Relaxed structures from a DFT study of F on O's site in La2O3 (P-3m1)

They can include metastable forms and reference structures, such as a clean host or a free molecule. Learned potentials proposed many of the starting structures, and made any amorphous part.

A periodic cell (FLa48O71, charge +1), relaxed in HSE06:
120
Lattice="0 13.5758 0 11.757 -6.7879 0 0 -6.7879 -12.2783" pbc="T T T"
O 11.752 -11.297 -11.378
O 5.864 -7.924 -11.379
O 9.797 -7.901 -11.397
O 3.903 -4.53 -11.388
O 7.815 -4.541 -11.395
O 1.973 -1.136 -11.378
O 5.9 -1.141 -11.407
O 9.797 -1.108 -11.385
O 0.022 2.247 -11.395
O 3.933 2.258 -11.389
O 7.841 2.279 -11.379
O 1.937 5.648 -11.406
La 7.831 -9.034 -10.729
La 1.944 -5.661 -10.728
La 5.853 -5.661 -10.709
La 9.797 -5.648 -10.734
La 3.937 -2.271 -10.732
La 7.842 -2.274 -10.737
La 11.751 -2.274 -10.737
La 0.006 -2.246 -10.728
La 1.984 1.127 -10.709
La 5.892 1.126 -10.729
La 9.797 1.151 -10.704
La 3.9 4.517 -10.732
O 9.796 -10.171 -9.176
O 3.898 -6.787 -9.209
O 7.837 -6.787 -9.208
O 1.959 -3.394 -9.19
O 5.877 -3.393 -9.229
O 9.797 -3.405 -9.242
O -0.001 0 -9.209
O 3.94 0.001 -9.21
O 7.835 0 -9.209
O 1.96 3.395 -9.229
O 5.877 3.394 -9.189
O 0.001 6.789 -9.208
La 9.796 -7.928 -7.685
La 3.899 -4.516 -7.687
La 7.831 -4.542 -7.69
La 9.797 -1.15 -7.713
La 1.983 -1.126 -7.71
La 5.892 -1.125 -7.69
La 0.005 2.246 -7.691
La 3.937 2.272 -7.686
La 7.842 2.275 -7.681
La 11.751 2.274 -7.682
La 1.944 5.662 -7.69
La 5.853 5.663 -7.71
O 5.863 -5.651 -7.04
O 9.797 -5.674 -7.022
O 3.933 -2.257 -7.03
O 7.841 -2.278 -7.039
O 11.752 -2.279 -7.04
O 0.022 -2.246 -7.024
O 1.973 1.137 -7.04
O 5.899 1.141 -7.011
O 9.796 1.108 -7.032
O 3.903 4.531 -7.03
O 7.815 4.542 -7.023
O 1.937 7.929 -7.012
O 9.797 -1.154 -5.263
O 1.982 -1.119 -5.258
O 5.855 5.669 -5.258
O 9.797 -7.963 -5.209
O 3.907 -4.516 -5.242
O 7.833 -4.539 -5.245
O 5.894 -1.128 -5.242
O 0.004 2.248 -5.246
O 3.929 2.271 -5.241
O 7.878 2.288 -5.206
O 11.715 2.288 -5.207
O 1.943 5.66 -5.243
La 9.797 -5.671 -4.587
La 5.86 -5.643 -4.593
La 3.94 -2.254 -4.589
La 7.835 -2.284 -4.593
La 0.069 -2.22 -4.622
La 1.976 1.144 -4.593
La 5.891 1.138 -4.583
La 9.797 1.051 -4.626
La 0.001 4.503 -4.593
La 3.897 4.534 -4.589
La 7.767 4.568 -4.622
La 1.945 7.926 -4.584
O 11.748 -6.801 -3.071
O 5.879 -3.393 -3.07
O 9.797 -3.394 -3.07
O 3.918 0 -3.07
O 7.846 0.012 -3.07
O 11.748 0.013 -3.069
O 1.957 3.394 -3.07
O 5.893 3.394 -3.07
F 9.798 3.394 -3.069
O 3.918 6.788 -3.071
O 7.847 6.775 -3.071
O 1.943 10.182 -3.069
La 1.945 -1.137 -1.557
La 9.797 -1.117 -1.553
La 3.897 2.256 -1.551
La 5.892 5.65 -1.557
La 3.939 9.044 -1.551
La 7.835 -4.503 -1.547
La 5.86 -1.143 -1.547
La 7.767 2.22 -1.518
La 0.001 2.285 -1.546
La 1.976 5.645 -1.547
La 9.797 5.737 -1.513
La 0.069 9.009 -1.518
O 9.797 -5.633 -0.877
O 3.907 -2.27 -0.899
O 7.833 -2.248 -0.895
O 1.943 1.129 -0.898
O 5.855 1.12 -0.882
O 9.797 1.175 -0.932
O 0.004 4.54 -0.894
O 3.93 4.518 -0.899
O 7.879 4.5 -0.933
O 11.715 4.501 -0.932
O 1.982 7.907 -0.881
O 5.894 7.916 -0.899

A periodic cell (FLa48O71, charge -1), relaxed in HSE06:
120
Lattice="0 13.5758 0 11.757 -6.7879 0 0 -6.7879 -12.2783" pbc="T T T"
O 0.028 -4.558 -11.455
O 3.751 -4.626 -11.463
O 1.947 5.693 -11.451
O 5.861 -7.912 -11.378
O 9.803 -7.942 -11.37
O 1.957 -1.15 -11.37
O 9.81 -1.126 -11.357
O 0.025 2.26 -11.384
O 3.902 2.277 -11.391
O 7.846 2.284 -11.384
O 7.949 -4.595 -11.326
O 5.871 -1 -11.316
La 5.852 -5.547 -10.826
La 4.005 -2.35 -10.826
La 7.753 -2.313 -10.791
La 7.819 -9.024 -10.726
La 9.848 -5.686 -10.716
La 0.016 -2.3 -10.731
La 11.753 -2.267 -10.731
La 1.981 1.106 -10.732
La 9.79 1.132 -10.733
La 5.875 1.195 -10.714
La 3.9 4.551 -10.733
La 1.917 -5.682 -10.593
O 9.833 -10.219 -9.197
O 3.824 -6.793 -9.185
O 1.911 -3.491 -9.194
O 5.829 -3.433 -9.243
O 9.856 -3.417 -9.164
O 0.033 -0.011 -9.195
O 7.845 0.075 -9.152
O 1.973 3.442 -9.199
O 5.871 3.427 -9.198
O 0.007 6.799 -9.204
O 7.877 -6.843 -9.148
O 3.907 0.091 -9.143
La 9.793 -7.926 -7.699
La 3.915 -4.53 -7.689
La 7.838 -4.544 -7.725
La 11.748 -4.517 -7.689
La 1.96 -1.107 -7.713
La 5.863 -1.101 -7.734
La 9.78 -1.142 -7.718
La 7.852 2.245 -7.673
La 3.919 2.266 -7.669
La 11.75 2.26 -7.657
La 1.972 5.64 -7.665
La 5.9 5.654 -7.698
O 3.912 -2.254 -7.069
O 7.812 -2.266 -7.086
O 5.875 -5.666 -7.038
O 9.793 -5.665 -7.041
O 0.005 -2.267 -7.032
O 11.756 -2.259 -7.028
O 1.962 1.15 -7.014
O 5.88 1.143 -7.004
O 9.798 1.118 -6.997
O 3.933 4.534 -6.996
O 7.85 4.514 -7.011
O 1.957 7.905 -7.003
O 9.812 -7.913 -5.254
O 3.916 -4.511 -5.258
O 7.84 -4.518 -5.281
O 11.74 -4.531 -5.253
O 9.783 -1.158 -5.272
O 1.953 -1.127 -5.272
O 5.869 -1.13 -5.287
O 3.929 2.27 -5.194
O 7.837 2.257 -5.215
O 1.959 5.646 -5.228
O 5.894 5.654 -5.236
O 0.006 9.048 -5.221
La 11.754 -9.06 -4.607
La 5.879 -5.662 -4.581
La 9.769 -5.657 -4.613
La 7.818 -2.252 -4.626
La 11.748 -2.269 -4.604
La 3.912 -2.247 -4.625
La 1.96 1.138 -4.569
La 5.893 1.112 -4.578
La 9.787 1.11 -4.563
La 7.86 4.53 -4.568
La 3.933 4.551 -4.573
La 1.978 7.907 -4.588
O 5.892 -3.413 -3.087
O 3.877 -0.086 -3.089
O 7.851 -0.088 -3.145
O 11.717 -0.007 -3.076
O 1.861 3.376 -3.063
O 9.835 3.427 -3.1
O 3.888 6.842 -3.143
O 7.883 6.826 -3.123
O 9.836 -3.426 -3.038
O 0.068 0.026 -3.023
O 5.886 3.407 -3.045
O 1.964 10.245 -3.045
La 7.822 -4.54 -1.553
La 11.68 -4.465 -1.612
La 1.979 -1.235 -1.61
La 5.869 -1.195 -1.566
La 11.727 2.254 -1.553
La 1.892 5.668 -1.561
La 9.854 5.685 -1.553
La 3.925 9.01 -1.556
La 9.76 -1.115 -1.548
La 7.772 2.332 -1.476
La 4.104 2.37 -1.546
La 5.898 5.574 -1.475
O 5.903 0.998 -0.98
F 1.968 1.13 -0.961
O 3.812 4.614 -0.974
O 9.788 -5.638 -0.895
O 3.91 -2.304 -0.892
O 7.836 -2.277 -0.887
O 11.713 -2.259 -0.885
O 9.793 1.129 -0.901
O 7.966 4.607 -0.917
O 1.947 7.922 -0.91
O 5.878 7.92 -0.899
O 0.016 11.29 -0.893

A periodic cell (FLa48O71, charge +1), relaxed in DD-r2SCAN (22.5% exact exchange):
120
Lattice="0 13.59 0 11.7693 -6.795 0 0 -6.795 -12.2225" pbc="T T T"
O 11.764 -11.311 -11.324
O 5.871 -7.932 -11.321
O 9.807 -7.911 -11.343
O 3.91 -4.535 -11.33
O 7.825 -4.546 -11.342
O 1.974 -1.137 -11.32
O 5.907 -1.143 -11.35
O 9.807 -1.113 -11.333
O 0.02 2.249 -11.342
O 3.936 2.26 -11.33
O 7.85 2.279 -11.324
O 1.938 5.652 -11.35
La 7.841 -9.046 -10.673
La 1.947 -5.667 -10.673
La 5.862 -5.668 -10.655
La 9.807 -5.656 -10.681
La 0.005 -2.251 -10.673
La 3.94 -2.273 -10.676
La 7.852 -2.278 -10.684
La 11.763 -2.278 -10.684
La 1.984 1.127 -10.655
La 5.898 1.128 -10.673
La 9.807 1.149 -10.651
La 3.905 4.522 -10.676
O 3.9 -6.796 -9.167
O 7.85 -6.796 -9.167
O 11.764 -6.796 -9.167
O 5.887 -3.397 -9.184
O 9.807 -3.41 -9.198
O 3.945 -0.001 -9.167
O 7.847 -0.001 -9.167
O 11.768 -0.001 -9.167
O 1.958 3.398 -9.184
O 9.807 -10.182 -9.135
O 1.958 -3.399 -9.15
O 5.887 3.395 -9.149
La 9.807 -7.936 -7.652
La 3.905 -4.524 -7.657
La 7.841 -4.546 -7.661
La 9.807 -1.151 -7.682
La 1.984 -1.129 -7.679
La 5.898 -1.129 -7.66
La 0.005 2.249 -7.661
La 3.941 2.271 -7.657
La 1.947 5.665 -7.66
La 5.862 5.666 -7.679
La 7.852 2.276 -7.649
La 11.763 2.276 -7.649
O 5.871 -5.659 -7.013
O 9.807 -5.681 -6.99
O 0.02 -2.25 -6.991
O 3.936 -2.262 -7.004
O 7.85 -2.28 -7.01
O 11.764 -2.28 -7.01
O 1.974 1.136 -7.013
O 5.907 1.141 -6.983
O 9.807 1.111 -7
O 3.91 4.533 -7.004
O 7.825 4.545 -6.991
O 1.938 7.936 -6.983
O 9.807 -7.973 -5.171
O 3.913 -4.525 -5.215
O 7.841 -4.544 -5.217
O 9.807 -1.154 -5.232
O 1.983 -1.122 -5.229
O 5.898 -1.131 -5.215
O 0.004 2.251 -5.217
O 3.933 2.27 -5.215
O 7.887 2.29 -5.17
O 11.727 2.29 -5.171
O 1.948 5.664 -5.215
O 5.863 5.673 -5.229
La 5.869 -5.651 -4.566
La 9.807 -5.673 -4.559
La 3.942 -2.261 -4.563
La 7.843 -2.285 -4.565
La 0.069 -2.224 -4.59
La 1.977 1.143 -4.566
La 5.895 1.136 -4.557
La 9.807 1.053 -4.593
La 0.002 4.51 -4.565
La 3.903 4.534 -4.563
La 7.777 4.571 -4.589
La 1.95 7.931 -4.557
O 11.765 -6.802 -3.055
O 5.884 -3.398 -3.055
O 9.807 -3.398 -3.055
O 3.923 -0.001 -3.056
O 7.85 0.005 -3.056
O 11.765 0.005 -3.055
O 1.961 3.397 -3.055
O 5.891 3.397 -3.055
F 9.808 3.397 -3.056
O 3.923 6.794 -3.055
O 7.849 6.788 -3.055
O 1.954 10.192 -3.055
La 1.95 -1.138 -1.554
La 9.807 -1.124 -1.551
La 5.895 5.657 -1.554
La 7.843 -4.512 -1.545
La 5.869 -1.145 -1.545
La 7.777 2.222 -1.522
La 0.002 2.283 -1.545
La 3.903 2.259 -1.548
La 1.977 5.65 -1.545
La 9.807 5.74 -1.518
La 0.068 9.017 -1.521
La 3.942 9.054 -1.548
O 9.807 -5.643 -0.879
O 3.913 -2.272 -0.896
O 7.841 -2.253 -0.894
O 1.948 1.129 -0.896
O 5.863 1.121 -0.882
O 9.807 1.176 -0.94
O 0.004 4.542 -0.893
O 3.933 4.523 -0.896
O 7.887 4.503 -0.94
O 11.727 4.503 -0.94
O 1.982 7.916 -0.882
O 5.898 7.924 -0.896

A periodic cell (FLa48O71, charge -1), relaxed in DD-r2SCAN (22.5% exact exchange):
120
Lattice="0 13.59 0 11.7693 -6.795 0 0 -6.795 -12.2225" pbc="T T T"
O 0.025 -4.566 -11.397
O 3.746 -4.636 -11.397
O 1.943 5.698 -11.393
O 9.807 -7.954 -11.315
O 5.862 -7.926 -11.325
O 7.952 -4.603 -11.265
O 1.952 -1.153 -11.318
O 9.814 -1.129 -11.307
O 5.872 -1.004 -11.257
O 0.019 2.26 -11.326
O 3.901 2.277 -11.333
O 7.849 2.283 -11.327
La 5.855 -5.561 -10.769
La 4 -2.35 -10.769
La 7.823 -9.038 -10.671
La 9.851 -5.694 -10.66
La 0.01 -2.302 -10.676
La 7.759 -2.316 -10.737
La 11.757 -2.272 -10.677
La 1.976 1.105 -10.677
La 9.793 1.128 -10.678
La 5.876 1.189 -10.658
La 3.901 4.552 -10.678
La 1.914 -5.69 -10.541
O 9.834 -10.228 -9.155
O 5.834 -3.436 -9.186
O 0.025 -0.018 -9.155
O 11.764 0.004 -9.16
O 1.966 3.439 -9.156
O 5.87 3.427 -9.154
O 3.84 -6.807 -9.141
O 7.87 -6.845 -9.114
O 1.913 -3.478 -9.149
O 9.855 -3.415 -9.128
O 3.905 0.069 -9.109
O 7.852 0.063 -9.118
La 9.799 -7.937 -7.667
La 3.917 -4.537 -7.658
La 7.838 -4.549 -7.697
La 11.758 -4.525 -7.659
La 1.96 -1.119 -7.685
La 5.864 -1.111 -7.702
La 9.783 -1.145 -7.688
La 5.896 5.661 -7.67
La 7.852 2.249 -7.643
La 3.918 2.266 -7.639
La 11.754 2.259 -7.626
La 1.967 5.641 -7.631
O 7.816 -2.271 -7.051
O 11.767 -9.068 -7.002
O 5.876 -5.674 -7.005
O 9.799 -5.673 -7.015
O 3.913 -2.263 -7.032
O 11.762 -2.265 -6.998
O 1.959 1.145 -6.991
O 5.881 1.139 -6.981
O 9.801 1.12 -6.97
O 3.929 4.534 -6.967
O 7.852 4.519 -6.984
O 1.952 7.91 -6.98
O 7.843 -4.527 -5.251
O 5.869 -1.134 -5.25
O 9.818 -7.922 -5.221
O 3.913 -4.523 -5.228
O 11.748 -4.538 -5.225
O 9.788 -1.159 -5.241
O 1.951 -1.134 -5.241
O 3.929 2.269 -5.174
O 7.837 2.259 -5.192
O 1.953 5.649 -5.195
O 5.892 5.656 -5.209
O 0 9.055 -5.195
La 11.762 -9.072 -4.578
La 5.881 -5.674 -4.552
La 9.776 -5.663 -4.587
La 3.912 -2.258 -4.595
La 7.823 -2.261 -4.597
La 11.75 -2.273 -4.577
La 1.97 7.915 -4.559
La 1.96 1.136 -4.545
La 5.894 1.114 -4.55
La 9.789 1.113 -4.535
La 3.932 4.548 -4.542
La 7.859 4.532 -4.541
O 5.889 -3.422 -3.073
O 3.867 -0.069 -3.064
O 7.854 -0.077 -3.122
O 11.725 -0.007 -3.064
O 9.837 3.419 -3.085
O 3.891 6.839 -3.118
O 7.878 6.828 -3.104
O 9.833 -3.427 -3.033
O 0.068 0.028 -3.006
O 1.873 3.363 -3.043
O 5.886 3.405 -3.044
O 1.96 10.242 -3.036
La 7.824 -4.549 -1.551
La 11.692 -4.477 -1.606
La 1.975 -1.233 -1.603
La 5.87 -1.197 -1.564
La 11.734 2.254 -1.551
La 1.892 5.672 -1.56
La 9.856 5.688 -1.554
La 3.923 9.017 -1.554
La 9.765 -1.118 -1.546
La 7.775 2.327 -1.475
La 4.093 2.363 -1.54
La 5.897 5.578 -1.474
O 5.901 0.993 -0.98
O 3.808 4.614 -0.976
O 9.794 -5.645 -0.897
O 3.906 -2.308 -0.893
O 7.839 -2.282 -0.888
O 11.72 -2.267 -0.888
F 1.964 1.128 -0.942
O 9.798 1.127 -0.899
O 7.969 4.608 -0.924
O 1.944 7.928 -0.908
O 5.879 7.925 -0.896
O 0.011 11.3 -0.895

A periodic cell (FLa48O71, charge +1), relaxed in r2SCAN:
120
Lattice="0 13.632 0 11.8057 -6.816 0 0 -6.816 -12.2535" pbc="T T T"
O 11.801 -11.346 -11.352
O 9.838 -7.936 -11.372
O 7.849 -4.561 -11.371
O 3.921 -4.549 -11.358
O 5.925 -1.146 -11.378
O 9.838 -1.116 -11.363
O 0.02 2.255 -11.372
O 3.948 2.267 -11.358
O 7.875 2.286 -11.352
O 1.944 5.67 -11.378
O 5.889 -7.957 -11.349
O 1.98 -1.141 -11.349
La 7.865 -9.074 -10.698
La 1.953 -5.685 -10.698
La 5.88 -5.685 -10.68
La 9.838 -5.674 -10.707
La 0.005 -2.258 -10.698
La 3.953 -2.279 -10.701
La 7.876 -2.285 -10.71
La 11.799 -2.285 -10.71
La 1.99 1.131 -10.68
La 5.917 1.131 -10.698
La 9.838 1.152 -10.677
La 3.917 4.537 -10.701
O 9.838 -10.213 -9.157
O 3.912 -6.817 -9.19
O 7.875 -6.817 -9.19
O 11.8 -6.817 -9.19
O 1.963 -3.41 -9.172
O 5.906 -3.408 -9.208
O 9.838 -3.421 -9.222
O 3.958 -0.001 -9.19
O 7.871 -0.001 -9.19
O 11.804 -0.001 -9.19
O 1.963 3.408 -9.208
O 5.906 3.406 -9.172
La 9.838 -7.96 -7.673
La 7.865 -4.56 -7.682
La 3.917 -4.539 -7.679
La 9.838 -1.154 -7.703
La 1.99 -1.133 -7.7
La 5.917 -1.133 -7.682
La 0.005 2.256 -7.682
La 3.953 2.278 -7.679
La 7.876 2.283 -7.67
La 11.799 2.283 -7.67
La 1.953 5.683 -7.682
La 5.88 5.683 -7.7
O 5.889 -5.677 -7.031
O 9.838 -5.698 -7.008
O 0.021 -2.257 -7.009
O 3.948 -2.269 -7.022
O 7.875 -2.288 -7.028
O 11.801 -2.288 -7.027
O 1.98 1.139 -7.031
O 5.926 1.144 -7.002
O 9.838 1.114 -7.017
O 3.921 4.547 -7.022
O 7.849 4.559 -7.009
O 1.944 7.961 -7.002
O 9.838 -7.996 -5.185
O 7.866 -4.558 -5.23
O 3.925 -4.539 -5.229
O 9.838 -1.158 -5.245
O 1.989 -1.126 -5.242
O 5.916 -1.135 -5.229
O 0.004 2.258 -5.23
O 3.945 2.277 -5.229
O 7.911 2.297 -5.185
O 11.764 2.297 -5.185
O 1.954 5.681 -5.228
O 5.881 5.69 -5.243
La 5.887 -5.669 -4.576
La 9.838 -5.691 -4.569
La 3.955 -2.268 -4.572
La 7.867 -2.292 -4.575
La 0.068 -2.231 -4.599
La 1.983 1.147 -4.576
La 5.913 1.139 -4.567
La 9.838 1.057 -4.603
La 0.003 4.524 -4.575
La 3.915 4.548 -4.572
La 7.802 4.585 -4.599
La 1.956 7.955 -4.566
O 11.802 -6.823 -3.063
O 5.902 -3.409 -3.063
O 9.838 -3.409 -3.063
O 3.935 -0.001 -3.063
O 7.873 0.005 -3.063
O 11.802 0.005 -3.063
O 1.968 3.407 -3.063
O 5.909 3.407 -3.063
F 9.838 3.407 -3.063
O 3.935 6.815 -3.063
O 7.873 6.809 -3.063
O 1.961 10.223 -3.063
La 7.867 -4.526 -1.551
La 1.956 -1.141 -1.56
La 5.887 -1.149 -1.551
La 9.838 -1.127 -1.557
La 0.002 2.29 -1.551
La 3.915 2.266 -1.554
La 1.983 5.667 -1.551
La 5.913 5.675 -1.56
La 3.955 9.082 -1.554
La 7.802 2.229 -1.527
La 9.838 5.757 -1.524
La 0.068 9.045 -1.528
O 9.838 -5.66 -0.882
O 3.925 -2.279 -0.898
O 7.866 -2.26 -0.896
O 1.954 1.133 -0.898
O 5.881 1.124 -0.884
O 9.838 1.178 -0.941
O 3.945 4.537 -0.898
O 7.911 4.518 -0.941
O 11.764 4.517 -0.941
O 0.004 4.556 -0.896
O 1.989 7.94 -0.884
O 5.916 7.949 -0.898

A periodic cell (FLa48O71, charge -1), relaxed in r2SCAN:
120
Lattice="0 13.632 0 11.8057 -6.816 0 0 -6.816 -12.2535" pbc="T T T"
O 5.88 -7.949 -11.35
O 0.026 -4.578 -11.424
O 3.77 -4.641 -11.434
O 0.017 2.27 -11.355
O 3.913 2.281 -11.362
O 7.874 2.288 -11.356
O 1.952 5.714 -11.421
O 9.836 -7.979 -11.344
O 7.966 -4.609 -11.305
O 1.96 -1.158 -11.343
O 9.844 -1.133 -11.334
O 5.891 -1.019 -11.3
La 5.873 -5.59 -10.781
La 4.002 -2.351 -10.782
La 7.794 -2.316 -10.753
La 7.847 -9.069 -10.697
La 9.873 -5.708 -10.689
La 0.007 -2.307 -10.702
La 11.797 -2.277 -10.703
La 1.979 1.11 -10.703
La 9.827 1.134 -10.704
La 5.894 1.183 -10.687
La 3.914 4.562 -10.703
La 1.928 -5.704 -10.57
O 9.866 -10.26 -9.183
O 3.856 -6.821 -9.169
O 1.927 -3.487 -9.175
O 5.853 -3.445 -9.209
O 9.878 -3.424 -9.153
O 0.02 -0.016 -9.178
O 1.972 3.449 -9.183
O 5.888 3.434 -9.179
O 0.001 6.823 -9.185
O 7.891 -6.859 -9.143
O 3.92 0.061 -9.138
O 7.875 0.055 -9.145
La 9.83 -7.959 -7.69
La 7.86 -4.56 -7.715
La 3.931 -4.55 -7.676
La 11.792 -4.54 -7.682
La 1.965 -1.123 -7.705
La 5.882 -1.117 -7.721
La 9.814 -1.148 -7.708
La 3.932 2.272 -7.663
La 7.876 2.256 -7.668
La 1.973 5.66 -7.655
La 5.915 5.677 -7.691
La 11.793 2.265 -7.648
O 7.843 -2.276 -7.064
O 11.803 -9.096 -7.021
O 5.894 -5.694 -7.021
O 9.828 -5.689 -7.031
O 3.921 -2.269 -7.046
O 11.798 -2.272 -7.017
O 1.963 1.148 -7.013
O 5.899 1.141 -7.001
O 9.833 1.123 -6.991
O 3.94 4.547 -6.99
O 7.878 4.532 -7.007
O 1.959 7.935 -6.995
O 7.868 -4.54 -5.26
O 9.819 -1.162 -5.251
O 1.956 -1.138 -5.252
O 5.886 -1.136 -5.262
O 9.847 -7.948 -5.237
O 11.784 -4.55 -5.237
O 3.924 -4.537 -5.235
O 3.937 2.273 -5.191
O 7.866 2.265 -5.209
O 1.96 5.664 -5.21
O 5.911 5.677 -5.223
O 0.001 9.084 -5.207
La 11.797 -9.099 -4.588
La 5.899 -5.691 -4.562
La 9.806 -5.683 -4.596
La 3.925 -2.265 -4.602
La 7.845 -2.267 -4.604
La 11.788 -2.278 -4.586
La 1.964 1.139 -4.557
La 5.912 1.121 -4.563
La 7.882 4.544 -4.554
La 3.947 4.56 -4.556
La 1.976 7.936 -4.567
La 9.821 1.117 -4.547
O 5.907 -3.428 -3.08
O 3.88 -0.059 -3.065
O 7.875 -0.069 -3.125
O 11.767 -0.01 -3.072
O 9.861 3.429 -3.091
O 7.9 6.843 -3.107
O 3.906 6.852 -3.121
O 9.862 -3.436 -3.036
O 0.062 0.025 -3.015
O 1.888 3.37 -3.045
O 5.901 3.413 -3.05
O 1.966 10.272 -3.039
La 7.849 -4.558 -1.557
La 11.727 -4.493 -1.611
La 1.978 -1.237 -1.608
La 5.888 -1.19 -1.567
La 9.799 -1.124 -1.551
La 11.775 2.259 -1.556
La 4.092 2.363 -1.558
La 1.907 5.685 -1.562
La 9.879 5.702 -1.557
La 3.935 9.049 -1.559
La 7.809 2.327 -1.49
La 5.914 5.607 -1.491
O 5.917 1.011 -0.968
O 3.831 4.618 -0.965
O 9.823 -5.662 -0.899
O 3.919 -2.312 -0.896
O 7.863 -2.286 -0.89
O 11.759 -2.275 -0.891
F 1.968 1.13 -0.941
O 9.828 1.131 -0.905
O 7.982 4.614 -0.918
O 5.897 7.949 -0.902
O 1.953 7.952 -0.909
O 0.01 11.334 -0.898
